Relaxed crystal structures

Sr2GeAs2 (P21/c), relaxed in r2SCAN+rVV10:
{"group": "P2_1/c", "cell": {"a": 8.397, "b": 9.218, "c": 7.36, "beta": 105.68}, "sites": [["Sr", "4e", 0, 0.1365, 0.2532], ["Sr", "4e", 0.4768, 0.6634, 0.1041], ["Ge", "4e", 0.3575, 0.0383, 0.9795], ["As", "4e", 0.2311, 0.606, 0.6726], ["As", "4e", 0.2429, 0.1094, 0.6592]]}

PtSi2As2 (P21/c), relaxed in r2SCAN+rVV10:
{"group": "P2_1/c", "cell": {"a": 5.001, "b": 5.029, "c": 7.36, "beta": 100.73}, "sites": [["Pt", "2a", 0, 0, 0], ["Si", "4e", 0.1945, 0.3139, 0.2464], ["As", "4e", 0.3804, 0.6576, 0.0882]]}

PtSi2As2 (P21), relaxed in r2SCAN+rVV10:
{"group": "P2_1", "cell": {"a": 4.989, "b": 5.046, "c": 7.403, "beta": 101.46}, "sites": [["Pt", "2a", -0.0108, 0, 0.7595], ["Si", "2a", 0.1997, 0.3076, 0.9964], ["As", "2a", 0.3936, 0.6272, 0.8337], ["As", "2a", 0.7856, 0.6653, 0.503], ["Si", "2a", 0.6329, 0.3191, 0.6653]]}

PtSi2As2 (Cc), relaxed in r2SCAN+rVV10:
{"group": "Cc", "cell": {"a": 5.571, "b": 11.133, "c": 6.57, "beta": 113.38}, "sites": [["Pt", "4a", 0.03, 0.9179, 0.26], ["Si", "4a", 0.2685, 0.0683, 0.161], ["Si", "4a", 0.2918, 0.7702, 0.1944], ["As", "4a", 0.7417, 0.077, 0.3265], ["As", "4a", 0.7421, 0.7595, 0.3273]]}

PtSi2As2 (Cc), relaxed in r2SCAN+rVV10:
{"group": "Cc", "cell": {"a": 5.519, "b": 11.074, "c": 11.907, "beta": 89.99}, "sites": [["Pt", "4a", 0.022, 0.6478, 0.005], ["Pt", "4a", 0.9827, 0.0026, 0.252], ["Si", "4a", 0.3245, 0.5054, 0.942], ["Si", "4a", 0.2962, 0.8049, 0.9818], ["Si", "4a", 0.6874, 0.1491, 0.1986], ["Si", "4a", 0.6976, 0.8533, 0.2162], ["As", "4a", 0.6809, 0.4982, 0.0543], ["As", "4a", 0.7086, 0.8122, 0.0237], ["As", "4a", 0.31, 0.8439, 0.2945], ["As", "4a", 0.3026, 0.1587, 0.2881]]}

PtSi2As2 (Cc), relaxed in r2SCAN+rVV10:
{"group": "Cc", "cell": {"a": 11.082, "b": 5.499, "c": 6.945, "beta": 119.99}, "sites": [["Pt", "4a", 0.004, 0.2257, 0.004], ["Si", "4a", 0.1188, 0.9386, 0.8884], ["Si", "4a", 0.8335, 0.9376, 0.9377], ["As", "4a", 0.8697, 0.5504, 0.0928], ["As", "4a", 0.1767, 0.5517, 0.0591]]}

PtSi2As2 (P21), relaxed in r2SCAN+rVV10:
{"group": "P2_1", "cell": {"a": 5.518, "b": 5.94, "c": 6.153, "beta": 116.11}, "sites": [["Pt", "2a", 0.8396, 0.01, 0.6464], ["Si", "2a", 0.0046, 0.8891, 0.3652], ["Si", "2a", 0.2711, 0.9589, 0.9584], ["As", "2a", 0.3516, 0.1108, 0.3477], ["As", "2a", 0.6908, 0.0636, 0.9761]]}

BaRu2As2 (I4/mmm), relaxed in r2SCAN+rVV10:
{"group": "I4/mmm", "cell": {"a": 4.151, "c": 12.265}, "sites": [["Ba", "2a", 0, 0, 0], ["Ru", "4d", 0, 0.5, 0.25], ["As", "4e", 0, 0, 0.3502]]}

Re2SiAs2 (P-4c2), relaxed in r2SCAN+rVV10:
{"group": "P-4c2", "cell": {"a": 5.796, "c": 9.047}, "sites": [["Re", "2b", 0.5, 0.5, 0.25], ["Re", "2c", 0, 0, 0], ["Re", "4i", 0, 0.5, 0.1327], ["Si", "4e", 0.1645, 0.1645, 0.25], ["As", "8j", 0.3524, 0.2022, 0.5922]]}

PtSi2As2 (C2), relaxed in r2SCAN+rVV10:
{"group": "C2", "cell": {"a": 11.029, "b": 5.515, "c": 5.962, "beta": 90.43}, "sites": [["Pt", "4c", 0.8219, 0.024, 0.2389], ["Si", "4c", 0.684, 0.3419, 0.1346], ["Si", "4c", 0.9799, 0.304, 0.1916], ["As", "4c", 0.6725, 0.6954, 0.3606], ["As", "4c", 0.986, 0.716, 0.2946]]}
